Relaxed crystal structures

HfTa2Sb (P42/mmc), relaxed in r2SCAN:
{"group": "P4_2/mmc", "cell": {"a": 5.354, "c": 5.347}, "sites": [["Hf", "2e", 0, 0, 0.25], ["Sb", "2c", 0, 0.5, 0], ["Ta", "4k", 0.2493, 0.5, 0.5]]}

HfTa2Bi (Cmcm), relaxed in r2SCAN:
{"group": "Cmcm", "cell": {"a": 3.6, "b": 19.68, "c": 4.685}, "sites": [["Hf", "4c", 0, 0.1819, 0.25], ["Ta", "4c", 0, 0.561, 0.25], ["Ta", "4c", 0, 0.9507, 0.25], ["Bi", "4c", 0, 0.3331, 0.25]]}

HfTa2Sb (Cmcm), no spin, relaxed in r2SCAN:
{"group": "Cmcm", "cell": {"a": 3.573, "b": 19.745, "c": 4.502}, "sites": [["Hf", "4c", 0, 0.1898, 0.25], ["Ta", "4c", 0, 0.5622, 0.25], ["Ta", "4c", 0, 0.9478, 0.25], ["Sb", "4c", 0, 0.3364, 0.25]]}

HfTa2As (Cmcm), relaxed in r2SCAN:
{"group": "Cmcm", "cell": {"a": 3.529, "b": 19.211, "c": 4.261}, "sites": [["Hf", "4c", 0, 0.1939, 0.25], ["Ta", "4c", 0, 0.5641, 0.25], ["Ta", "4c", 0, 0.9425, 0.25], ["As", "4c", 0, 0.3362, 0.25]]}

HfTaWGe (Cmcm), relaxed in r2SCAN:
{"group": "Cmcm", "cell": {"a": 3.482, "b": 19.178, "c": 4.201}, "sites": [["Hf", "4c", 0, 0.1921, 0.25], ["W", "4c", 0, 0.564, 0.25], ["Ta", "4c", 0, 0.9436, 0.25], ["Ge", "4c", 0, 0.3366, 0.25]]}

Ta3Sn (Cmcm), relaxed in PBEsol:
{"group": "Cmcm", "cell": {"a": 3.431, "b": 19.253, "c": 4.558}, "sites": [["Ta", "4c", 0, 0.1832, 0.25], ["Ta", "4c", 0, 0.5654, 0.25], ["Ta", "4c", 0, 0.949, 0.25], ["Sn", "4c", 0, 0.3294, 0.25]]}

Ta3Ge (Cmcm), relaxed in PBEsol:
{"group": "Cmcm", "cell": {"a": 3.388, "b": 18.863, "c": 4.285}, "sites": [["Ta", "4c", 0, 0.1931, 0.25], ["Ta", "4c", 0, 0.5673, 0.25], ["Ta", "4c", 0, 0.9428, 0.25], ["Ge", "4c", 0, 0.3324, 0.25]]}

HfTa2Sb (Cmcm), relaxed in PBEsol:
{"group": "Cmcm", "cell": {"a": 4.474, "b": 19.715, "c": 3.543}, "sites": [["Hf", "4c", 0, 0.1899, 0.25], ["Ta", "4c", 0, 0.5548, 0.25], ["Ta", "4c", 0, 0.9401, 0.25], ["Sb", "4c", 0, 0.3358, 0.25]]}

Hf4Ta8Sb3As (Cm), relaxed in r2SCAN:
{"group": "Cm", "cell": {"a": 7.12, "b": 8.887, "c": 9.979, "beta": 100.21}, "sites": [["Ta", "4b", 0.2812, 0.2504, 0.1249], ["Ta", "2a", 0.0324, 0, 0.1083], ["Ta", "2a", 0.5215, 0, 0.1077], ["As", "2a", 0.3297, 0, 0.3193], ["Sb", "2a", 0.831, 0, 0.3268], ["Hf", "4b", 0.0933, 0.2498, 0.3753], ["Hf", "2a", 0.4013, 0, 0.6038], ["Hf", "2a", 0.905, 0, 0.6169], ["Sb", "4b", 0.1679, 0.2503, 0.6697], ["Ta", "2a", 0.22, 0, 0.8741], ["Ta", "2a", 0.7177, 0, 0.8752], ["Ta", "4b", 0.4737, 0.2506, 0.8941]]}

HfTaWSn (Cmcm), relaxed in PBEsol:
{"group": "Cmcm", "cell": {"a": 3.439, "b": 19.383, "c": 4.548}, "sites": [["Hf", "4c", 0, 0.1839, 0.25], ["W", "4c", 0, 0.5621, 0.25], ["Ta", "4c", 0, 0.951, 0.25], ["Sn", "4c", 0, 0.3338, 0.25]]}

Hf3ZrTa8Sb3As (Pmm2), relaxed in r2SCAN:
{"group": "Pmm2", "cell": {"a": 3.567, "b": 4.434, "c": 19.712}, "sites": [["Ta", "1c", 0.5, 0, 0.0616], ["Ta", "1b", 0, 0.5, 0.0547], ["As", "1d", 0.5, 0.5, 0.1577], ["Zr", "1a", 0, 0, 0.1844], ["Hf", "1d", 0.5, 0.5, 0.2989], ["Sb", "1a", 0, 0, 0.3311], ["Ta", "1b", 0, 0.5, 0.4325], ["Ta", "1c", 0.5, 0, 0.4424], ["Ta", "1d", 0.5, 0.5, 0.5484], ["Ta", "1a", 0, 0, 0.5581], ["Sb", "1b", 0, 0.5, 0.6602], ["Hf", "1c", 0.5, 0, 0.6884], ["Hf", "1b", 0, 0.5, 0.807], ["Sb", "1c", 0.5, 0, 0.8356], ["Ta", "1d", 0.5, 0.5, 0.9379], ["Ta", "1a", 0, 0, 0.9475]]}

Hf4Ta8BiSb2As (Pmm2), relaxed in PBEsol:
{"group": "Pmm2", "cell": {"a": 3.516, "b": 4.477, "c": 19.587}, "sites": [["Ta", "1c", 0.5, 0, 0.0613], ["Ta", "1b", 0, 0.5, 0.0539], ["As", "1d", 0.5, 0.5, 0.1571], ["Hf", "1a", 0, 0, 0.1813], ["Hf", "1d", 0.5, 0.5, 0.2969], ["Sb", "1a", 0, 0, 0.3271], ["Ta", "1b", 0, 0.5, 0.4283], ["Ta", "1c", 0.5, 0, 0.4391], ["Ta", "1d", 0.5, 0.5, 0.5433], ["Ta", "1a", 0, 0, 0.5539], ["Sb", "1b", 0, 0.5, 0.6561], ["Hf", "1c", 0.5, 0, 0.6811], ["Hf", "1b", 0, 0.5, 0.8033], ["Bi", "1c", 0.5, 0, 0.8314], ["Ta", "1d", 0.5, 0.5, 0.9377], ["Ta", "1a", 0, 0, 0.9487]]}

Hf4Ta8BiSb2As (Pmm2), no spin, relaxed in r2SCAN:
{"group": "Pmm2", "cell": {"a": 3.557, "b": 4.481, "c": 19.685}, "sites": [["Ta", "1c", 0.5, 0, 0.0611], ["Ta", "1b", 0, 0.5, 0.054], ["As", "1d", 0.5, 0.5, 0.1567], ["Hf", "1a", 0, 0, 0.1808], ["Hf", "1d", 0.5, 0.5, 0.2964], ["Sb", "1a", 0, 0, 0.3266], ["Ta", "1b", 0, 0.5, 0.4278], ["Ta", "1c", 0.5, 0, 0.4382], ["Ta", "1d", 0.5, 0.5, 0.5433], ["Ta", "1a", 0, 0, 0.5533], ["Sb", "1b", 0, 0.5, 0.6554], ["Hf", "1c", 0.5, 0, 0.681], ["Hf", "1b", 0, 0.5, 0.8027], ["Bi", "1c", 0.5, 0, 0.8314], ["Ta", "1d", 0.5, 0.5, 0.9376], ["Ta", "1a", 0, 0, 0.9482]]}

Hf4Ta8BiSb2As (Pmm2), relaxed in r2SCAN:
{"group": "Pmm2", "cell": {"a": 3.558, "b": 4.482, "c": 19.682}, "sites": [["Ta", "1c", 0.5, 0, 0.0611], ["Ta", "1b", 0, 0.5, 0.0539], ["As", "1d", 0.5, 0.5, 0.1566], ["Hf", "1a", 0, 0, 0.1809], ["Hf", "1d", 0.5, 0.5, 0.2965], ["Sb", "1a", 0, 0, 0.3265], ["Ta", "1b", 0, 0.5, 0.4278], ["Ta", "1c", 0.5, 0, 0.4381], ["Ta", "1d", 0.5, 0.5, 0.5425], ["Ta", "1a", 0, 0, 0.5534], ["Bi", "1b", 0, 0.5, 0.6591], ["Hf", "1c", 0.5, 0, 0.6875], ["Hf", "1b", 0, 0.5, 0.8092], ["Sb", "1c", 0.5, 0, 0.8351], ["Ta", "1d", 0.5, 0.5, 0.9375], ["Ta", "1a", 0, 0, 0.9474]]}
